Relaxed structures from a DFT study of the reaction H* + H* → H2(g) (recombinative desorption) at the two atoms of one dimer (Si-H and Si-H) on H-covered Si(001)-2×1, with one Sn atom just under the site

They can include metastable forms and reference structures, such as a clean host or a free molecule. Learned potentials proposed many of the starting structures, and made any amorphous part.

A slab (H48Si111Sn), relaxed in r2SCAN+rVV10 with the first 64 atoms held:
160
Lattice="15.3748 0 0 0 15.3748 0 0 0 25" pbc="T T F"
H 1.922 0.789 6
H 5.766 0.789 6
H 9.609 0.789 6
H 13.453 0.789 6
H 1.922 3.055 6
H 5.766 3.055 6
H 9.609 3.055 6
H 13.453 3.055 6
H 1.922 4.633 6
H 5.766 4.633 6
H 9.609 4.633 6
H 13.453 4.633 6
H 1.922 6.899 6
H 5.766 6.899 6
H 9.609 6.899 6
H 13.453 6.899 6
H 1.922 8.476 6
H 5.766 8.476 6
H 9.609 8.476 6
H 13.453 8.476 6
H 1.922 10.742 6
H 5.766 10.742 6
H 9.609 10.742 6
H 13.453 10.742 6
H 1.922 12.32 6
H 5.766 12.32 6
H 9.609 12.32 6
H 13.453 12.32 6
H 1.922 14.586 6
H 5.766 14.586 6
H 9.609 14.586 6
H 13.453 14.586 6
Si 1.922 1.922 6.968
Si 5.766 1.922 6.968
Si 9.609 1.922 6.968
Si 13.453 1.922 6.968
Si 1.922 5.766 6.968
Si 5.766 5.766 6.968
Si 9.609 5.766 6.968
Si 13.453 5.766 6.968
Si 1.922 9.609 6.968
Si 5.766 9.609 6.968
Si 9.609 9.609 6.968
Si 13.453 9.609 6.968
Si 1.922 13.453 6.968
Si 5.766 13.453 6.968
Si 9.609 13.453 6.968
Si 13.453 13.453 6.968
Si 0 1.922 8.327
Si 3.844 1.922 8.327
Si 7.687 1.922 8.327
Si 11.531 1.922 8.327
Si 0 5.766 8.327
Si 3.844 5.766 8.327
Si 7.687 5.766 8.327
Si 11.531 5.766 8.327
Si 0 9.609 8.327
Si 3.844 9.609 8.327
Si 7.687 9.609 8.327
Si 11.531 9.609 8.327
Si 0 13.453 8.327
Si 3.844 13.453 8.327
Si 7.687 13.453 8.327
Si 11.531 13.453 8.327
Si 3.884 0.002 9.687
Si 7.659 0.001 9.686
Si 11.568 0 9.681
Si 15.35 -0.001 9.68
Si 3.866 3.839 9.679
Si 7.655 3.847 9.691
Si 11.56 3.842 9.684
Si 15.333 3.843 9.682
Si 3.866 7.692 9.68
Si 7.655 7.684 9.691
Si 11.56 7.689 9.684
Si 15.334 7.689 9.682
Si 3.884 11.529 9.687
Si 7.659 11.53 9.686
Si 11.568 11.531 9.681
Si 15.35 11.532 9.68
Si 1.928 0 10.958
Si 9.617 0.004 10.958
Si 1.911 3.84 10.955
Si 9.612 3.847 10.97
Si 1.911 7.691 10.955
Si 9.612 7.684 10.97
Si 1.928 11.531 10.958
Si 9.617 11.527 10.958
Si 5.773 0.006 11.134
Si 5.75 3.832 11.119
Si 13.447 3.846 11.128
Si 5.75 7.699 11.119
Si 13.447 7.685 11.128
Si 5.773 11.525 11.134
Si 13.461 11.535 11.115
Si 13.461 15.371 11.115
Si 1.927 1.921 12.274
Si 9.625 1.923 12.282
Si 1.862 5.765 12.263
Si 9.646 5.766 12.286
Si 1.927 9.61 12.274
Si 9.625 9.608 12.282
Si 1.929 13.453 12.274
Si 9.619 13.453 12.266
Si 5.777 1.927 12.549
Si 13.466 1.913 12.513
Si 5.623 5.765 12.478
Si 13.435 5.766 12.539
Si 5.777 9.604 12.549
Si 13.466 9.619 12.513
Si 5.771 13.453 12.529
Si 13.463 13.453 12.518
Si 0.111 1.916 13.762
Si 3.735 1.924 13.775
Si 7.823 1.886 13.785
Si 11.451 1.908 13.761
Si 0.078 5.765 13.775
Si 3.651 5.765 13.751
Si 11.423 5.766 13.799
Si 0.111 9.614 13.762
Si 3.735 9.607 13.775
Si 7.823 9.645 13.785
Si 11.451 9.623 13.761
Si 0.115 13.453 13.764
Si 3.74 13.453 13.771
Si 7.807 13.453 13.756
Si 11.435 13.453 13.756
Sn 7.701 5.766 13.977
Si 3.127 -0.001 14.99
Si 0.695 3.839 14.988
Si 3.101 3.843 14.988
Si 10.89 3.809 15.02
Si 0.695 7.692 14.987
Si 3.101 7.688 14.987
Si 10.89 7.722 15.02
Si 0.719 11.532 14.986
Si 3.127 11.532 14.99
Si 10.832 11.54 14.983
Si 8.425 11.562 14.984
Si 8.424 15.344 14.984
Si 0.719 15.373 14.986
Si 10.832 15.366 14.984
Si 8.5 3.652 15.169
Si 8.5 7.879 15.169
H 3.66 0 16.385
H 0.155 3.83 16.379
H 11.502 3.801 16.382
H 3.646 3.87 16.378
H 0.156 7.7 16.38
H 3.646 7.662 16.377
H 11.501 7.731 16.382
H 0.18 11.532 16.379
H 3.661 11.532 16.385
H 11.372 11.545 16.375
H 7.886 11.554 16.376
H 0.181 15.373 16.379
H 7.887 15.351 16.377
H 11.372 15.362 16.375
H 8.036 3.514 16.58
H 8.036 8.016 16.58
